Relaxed structures from a DFT study of dmap adsorbed on Al-terminated θ-CuAl2(001) precovered with 2.7 dmap per nm²

They can include metastable forms and reference structures, such as a clean host or a free molecule. Learned potentials proposed many of the starting structures, and made any amorphous part.

A slab (Al80C25Cu30H60N5O5), relaxed in rev-vdW-DF2 with the first 60 atoms held:
205
Lattice="13.5152 0 0 0 13.5152 0 0 0 27.5" pbc="T T F"
Al 2.275 0.068 6
Al 5.474 0.428 6
Al 13.447 2.275 6
Al 3.131 2.635 6
Al 7.681 2.771 6
Al 10.88 3.131 6
Al 5.338 4.978 6
Al 8.537 5.338 6
Al 13.087 5.474 6
Al 2.771 5.834 6
Al 10.744 7.681 6
Al 0.428 8.041 6
Al 4.978 8.177 6
Al 8.177 8.537 6
Al 2.635 10.384 6
Al 5.834 10.744 6
Al 10.384 10.88 6
Al 0.068 11.24 6
Al 8.041 13.087 6
Al 11.24 13.447 6
Cu 0 0 7.218
Cu 9.461 1.352 7.218
Cu 5.406 2.703 7.218
Cu 1.352 4.055 7.218
Cu 10.812 5.406 7.218
Cu 6.758 6.758 7.218
Cu 2.703 8.109 7.218
Cu 12.164 9.461 7.218
Cu 8.109 10.812 7.218
Cu 4.055 12.164 7.218
Al 3.987 0.924 8.435
Al 7.186 1.284 8.435
Al 11.736 1.419 8.435
Al 1.419 1.779 8.435
Al 9.393 3.627 8.435
Al 12.591 3.987 8.435
Al 3.627 4.122 8.435
Al 6.826 4.482 8.435
Al 1.284 6.33 8.435
Al 4.482 6.69 8.435
Al 9.033 6.826 8.435
Al 12.232 7.186 8.435
Al 6.69 9.033 8.435
Al 9.889 9.393 8.435
Al 0.924 9.529 8.435
Al 4.122 9.889 8.435
Al 12.096 11.736 8.435
Al 1.779 12.096 8.435
Al 6.33 12.232 8.435
Al 9.529 12.591 8.435
Cu 0 0 9.653
Cu 9.461 1.352 9.653
Cu 5.406 2.703 9.653
Cu 1.352 4.055 9.653
Cu 10.812 5.406 9.653
Cu 6.758 6.758 9.653
Cu 2.703 8.109 9.653
Cu 12.164 9.461 9.653
Cu 8.109 10.812 9.653
Cu 4.055 12.164 9.653
Al 13.403 2.281 10.709
Al 8.494 5.246 10.679
Al 5.808 10.719 10.739
Al 2.295 0.126 10.758
Al 5.562 0.432 10.751
Al 3.118 2.634 10.812
Al 7.669 2.69 10.834
Al 10.904 3.101 10.774
Al 5.3 5.015 10.751
Al 13.13 5.497 10.789
Al 2.729 5.869 10.818
Al 10.674 7.696 10.79
Al 0.435 8.045 10.807
Al 4.943 8.214 10.776
Al 2.619 10.375 10.759
Al 10.403 10.913 10.754
Al 8.095 13.094 10.849
Al 11.253 13.433 10.8
Al 8.168 8.557 10.864
Al 0.052 11.206 10.887
Cu 10.89 5.418 12.11
Cu 6.756 6.849 12.104
Cu 12.141 9.414 12.115
Cu 4.138 12.241 12.096
Cu 0.027 13.449 12.126
Cu 9.483 1.327 12.178
Cu 5.477 2.656 12.188
Cu 1.381 4.117 12.153
Cu 2.604 8.091 12.181
Cu 8.112 10.812 12.172
Al 3.877 0.993 12.95
Al 9.365 3.725 12.919
Al 3.766 4.241 12.916
Al 12.442 7.122 12.87
Al 1.887 12.031 12.892
Al 6.407 12.399 12.892
Al 1.192 1.87 13.023
Al 12.553 3.778 12.959
Al 6.87 4.568 12.998
Al 9.023 6.703 12.97
Al 6.333 9.209 12.972
Al 9.831 12.474 13.035
Al 4.528 6.755 13.057
Al 9.892 9.397 13.072
Al 11.76 1.267 13.177
Al 0.88 9.655 13.212
Al 3.81 10.012 13.241
Al 12.293 11.594 13.384
Al 7.439 1.766 13.507
Al 1.799 6.151 13.528
O 6.814 0.098 14.272
O 2.527 1.465 14.301
O 0.075 6.655 14.287
O 9.368 7.968 14.351
O 13.418 10.748 14.685
H 7.459 8.457 15.014
H 1.659 13.297 15.166
C 2.161 0.718 15.492
H 7.725 6.068 15.485
C 8.427 8.132 15.456
H 8.16 11.627 15.496
H 4.158 13.471 15.493
H 9.898 2.5 15.633
H 11.76 5.03 15.582
H 11.177 6.713 15.553
H 11.898 8.909 15.62
H 6.426 11.249 15.626
N 7.817 2.129 15.683
H 2.866 3.941 15.677
H 8.867 3.962 15.681
H 4.154 5.164 15.729
N 2.196 5.944 15.715
C 13.327 6.53 15.698
C 6.923 13.363 15.687
H 8.995 0.406 15.831
H 0.262 1.737 15.808
H 5.698 2.234 15.833
H 3.641 7.473 15.817
H 6.544 3.788 15.895
H 0.638 4.559 15.892
H 1.974 8.054 15.893
H 9.256 10.064 15.891
C 11.923 6.038 15.996
H 2.719 11.374 15.996
C 7.224 11.917 15.991
C 8.987 2.941 16.068
C 3.161 4.905 16.117
C 13.275 10.508 16.092
H 5.967 0.13 16.156
C 3.44 0.362 16.241
C 8.017 0.76 16.202
C 6.587 2.742 16.229
C 0.862 5.581 16.241
C 8.236 6.788 16.172
C 2.647 7.255 16.231
H 13.457 7.527 16.154
C 1.206 1.537 16.342
H 11.163 10.387 16.27
H 12.493 12.483 16.265
H 9.235 6.383 16.397
C 8.918 9.173 16.432
C 12.02 9.71 16.362
H 0.664 9.947 16.407
H 3.867 1.295 16.648
H 1.669 2.496 16.618
H 5.979 8.131 16.605
H 5.583 6.397 16.748
H 4.371 11.265 16.652
C 13.211 11.856 16.826
H 0.683 12.354 16.784
C 3.324 11.549 16.899
H 9.746 8.78 17.036
H 11.766 6.014 17.088
H 8.111 9.458 17.118
H 7.328 11.771 17.079
H 9.081 2.969 17.171
H 3.193 4.821 17.222
C 6.115 7.242 17.24
H 8.033 0.763 17.311
H 0.978 0.989 17.266
H 6.585 2.699 17.336
H 0.863 5.59 17.349
H 2.692 7.243 17.337
N 3.208 12.936 17.334
N 7.525 6.955 17.436
H 12.004 9.289 17.378
H 2.964 10.877 17.695
H 7.243 4.898 17.997
H 11.497 13.434 18.043
H 5.634 7.435 18.212
N 12.724 11.74 18.203
C 7.715 5.843 18.348
H 5.112 13.026 18.338
H 8.79 5.655 18.49
C 4.023 13.194 18.509
H 0.503 10.159 18.716
C 12.248 13.009 18.726
H 3.881 0.717 18.846
H 13.058 0.248 18.859
C 0.197 11.148 19.089
H 1.111 11.777 19.189
H 7.276 6.092 19.326
H 3.71 12.524 19.325
H 11.776 12.85 19.708
H 13.276 11.011 20.091
